Relaxed structures: Fm-3m K2O(110) on I4/mmm Ca4As2O(001)

3 cells of K2O(110) on 4 of Ca4As2O(001), with [001] along [1-10]; the film is strained by +1.2% and −4.6% in the plane and +2.8% along its normal. The learned potential PET-MAD placed the film on the substrate, for up to three pairs of terminations. DFT then relaxed up to 6 Å on each side of the interface, with the rest of the substrate held and the rest of the film rigid, and the same atoms of each slab alone.

The interface (24 As, 48 Ca, 54 K and 39 O atoms), relaxed in r2SCAN+rVV10:
165
Lattice="4.5304 4.5304 0 -9.0607 9.0607 0 0 0 56" pbc="T T F"
Ca 0.002 0.004 7.275
Ca -4.529 4.535 7.275
Ca 0.002 4.535 7.275
Ca -4.529 9.065 7.275
As 2.263 2.263 7.681
As -2.268 6.793 7.681
As 2.263 6.793 7.681
As -2.268 11.324 7.681
O -0.001 4.529 9.746
O 4.53 4.529 9.746
O -4.531 9.06 9.746
O -0.001 9.06 9.746
Ca -0.003 2.265 9.796
Ca -2.268 4.53 9.793
Ca 2.263 4.53 9.793
Ca -4.533 6.796 9.796
Ca -0.003 6.795 9.796
Ca -6.798 9.061 9.793
Ca -2.268 9.061 9.793
Ca -4.533 11.326 9.796
As -2.265 2.265 11.893
As 2.265 2.265 11.893
As -6.796 6.796 11.893
As -2.265 6.796 11.893
Ca 0 0 12.423
Ca -4.53 4.53 12.423
Ca 0 4.53 12.423
Ca -4.53 9.061 12.423
Ca -2.265 2.265 14.838
Ca 2.265 2.265 14.838
Ca -6.795 6.795 14.838
Ca -2.265 6.796 14.838
As 0 0 15.368
As -4.53 4.53 15.368
As 0 4.53 15.368
As -4.53 9.061 15.368
O -2.265 2.265 17.47
Ca 0 2.265 17.47
O 2.265 2.265 17.47
Ca -2.265 4.53 17.47
Ca 2.265 4.53 17.47
O -6.795 6.795 17.47
Ca -4.53 6.796 17.47
O -2.265 6.796 17.47
Ca 0 6.795 17.47
Ca -6.795 9.061 17.47
Ca -2.265 9.061 17.47
Ca -4.53 11.326 17.47
As 0 0 19.573
As -4.53 4.53 19.573
As 0 4.53 19.573
As -4.53 9.061 19.573
Ca -2.265 2.265 20.102
Ca 2.265 2.265 20.102
Ca -6.795 6.795 20.102
Ca -2.265 6.796 20.102
Ca 0 0 22.517
Ca -4.53 4.53 22.517
Ca 0 4.53 22.517
Ca -4.53 9.061 22.517
As -2.265 2.265 23.047
As 2.265 2.265 23.047
As -6.795 6.795 23.047
As -2.265 6.796 23.047
O -4.518 4.525 24.95
O 4.517 4.535 24.937
Ca -4.514 6.76 25.024
Ca -6.841 9.073 25.032
O -4.531 9.063 25.044
Ca -2.221 9.051 25.032
Ca -4.548 11.366 25.026
Ca -0.016 2.244 25.235
Ca -2.279 4.518 25.239
O -0.003 4.528 25.215
Ca 2.276 4.538 25.254
Ca 0.014 6.811 25.265
As -6.804 6.808 27.076
Ca -4.53 9.068 27.287
As -2.379 6.953 27.36
As -6.684 11.177 27.372
As 2.284 6.767 27.451
Ca -0.035 4.47 27.862
Ca -4.879 4.964 28.082
Ca -4.185 13.226 28.088
O -0.012 4.553 29.98
K -0.01 7.079 29.977
K 0.207 2.017 30.209
K 2.456 3.905 30.238
O -5.131 5.167 30.233
K -5.762 7.896 30.189
K -3.318 10.245 30.195
O -3.948 12.94 30.239
K -2.436 5.322 30.301
O -4.571 9.027 32.368
K 0.897 5.461 32.503
K -1.884 8.574 32.455
K -7.269 9.395 32.502
K -4.978 11.665 32.545
K -1.182 3.429 32.574
K -4.253 6.361 32.582
O 1.441 2.9 32.688
O -1.644 6.003 32.779
O 2.182 6.728 34.74
K -5.744 7.9 34.83
O -0.868 9.79 34.825
K -3.487 10.086 34.794
O -3.841 12.739 34.816
K 0.303 1.802 34.861
K 2.546 4.073 34.855
K -2.745 4.863 34.897
K -0.473 7.123 34.876
O 1.418 2.954 37.136
K -1.238 3.318 37.131
K 1.054 5.609 37.131
O -1.602 5.974 37.136
K -4.258 6.339 37.131
K -1.966 8.629 37.131
O -4.622 8.995 37.136
K -7.279 9.359 37.131
K -4.986 11.649 37.131
K 0.3 1.834 39.432
K 2.537 4.074 39.432
K -2.721 4.854 39.432
O 2.173 6.729 39.437
K -0.483 7.094 39.432
K -5.741 7.874 39.432
O -0.847 9.75 39.437
K -3.503 10.114 39.432
O -3.867 12.77 39.437
O 1.418 2.954 41.738
K -1.238 3.318 41.733
K 1.054 5.609 41.733
O -1.602 5.974 41.738
K -4.258 6.339 41.733
K -1.966 8.629 41.733
O -4.622 8.995 41.738
K -7.279 9.359 41.733
K -4.986 11.649 41.733
K 0.3 1.834 44.034
K 2.537 4.074 44.034
K -2.721 4.854 44.034
O 2.173 6.729 44.039
K -0.483 7.094 44.034
K -5.741 7.874 44.034
O -0.847 9.75 44.039
K -3.503 10.114 44.034
O -3.867 12.77 44.039
K -1.233 3.322 46.314
K 1.046 5.599 46.314
K -4.253 6.342 46.314
K -1.974 8.619 46.314
K -7.274 9.362 46.314
K -4.995 11.639 46.314
O 1.413 2.951 46.459
O -1.607 5.971 46.459
O -4.627 8.991 46.459
O 2.173 6.724 48.397
O -0.847 9.744 48.397
O -3.868 12.764 48.397
K 0.232 1.756 48.699
K 2.615 4.145 48.705
K -2.788 4.776 48.699
K -0.406 7.165 48.705
K -5.808 7.796 48.699
K -3.426 10.186 48.705

The strained slab of Fm-3m K2O(110) alone (54 K and 27 O atoms), relaxed in r2SCAN+rVV10:
81
Lattice="4.5304 4.5304 0 -9.0607 9.0607 0 0 0 32" pbc="T T F"
K 0.219 1.746 6.745
K 2.601 4.14 6.743
K -2.8 4.77 6.746
K -0.423 7.163 6.748
K -5.824 7.784 6.733
K -3.442 10.177 6.758
O 2.158 6.718 7.061
O -0.859 9.736 7.065
O -3.878 12.757 7.063
O 1.402 2.944 8.989
O -1.621 5.962 8.996
O -4.636 8.986 8.995
K -1.245 3.314 9.138
K 1.031 5.592 9.133
K -4.264 6.341 9.132
K -1.981 8.611 9.145
K -7.28 9.357 9.135
K -5.009 11.634 9.137
K 0.284 1.826 11.394
K 2.527 4.066 11.401
K -2.746 4.842 11.395
K -0.5 7.077 11.404
K -5.757 7.86 11.393
K -3.519 10.108 11.403
O 2.156 6.718 11.457
O -0.865 9.738 11.458
O -3.884 12.763 11.457
O 1.401 2.946 13.698
K -1.255 3.31 13.693
K 1.038 5.6 13.694
O -1.619 5.966 13.698
K -4.275 6.33 13.693
K -1.982 8.621 13.694
O -4.639 8.986 13.698
K -7.295 9.35 13.693
K -5.003 11.641 13.694
K 0.283 1.825 15.994
K 2.52 4.065 15.994
K -2.738 4.845 15.994
O 2.156 6.721 15.999
K -0.5 7.085 15.994
K -5.758 7.866 15.994
O -0.864 9.741 15.999
K -3.52 10.105 15.994
O -3.884 12.761 15.999
O 1.401 2.946 18.3
K -1.255 3.31 18.295
K 1.038 5.6 18.295
O -1.619 5.966 18.3
K -4.275 6.33 18.295
K -1.982 8.621 18.295
O -4.639 8.986 18.3
K -7.295 9.35 18.295
K -5.003 11.641 18.295
K 0.283 1.825 20.596
K 2.52 4.065 20.596
K -2.738 4.845 20.596
O 2.156 6.721 20.601
K -0.5 7.085 20.596
K -5.758 7.866 20.596
O -0.864 9.741 20.601
K -3.52 10.105 20.596
O -3.884 12.761 20.601
K -1.25 3.313 22.876
K 1.029 5.59 22.876
K -4.27 6.334 22.876
K -1.991 8.611 22.876
K -7.29 9.354 22.876
K -5.012 11.631 22.876
O 1.396 2.942 23.021
O -1.624 5.962 23.021
O -4.644 8.983 23.021
O 2.156 6.715 24.959
O -0.864 9.735 24.959
O -3.884 12.755 24.959
K 0.215 1.747 25.261
K 2.598 4.137 25.267
K -2.805 4.768 25.261
K -0.422 7.157 25.267
K -5.825 7.788 25.261
K -3.443 10.177 25.267
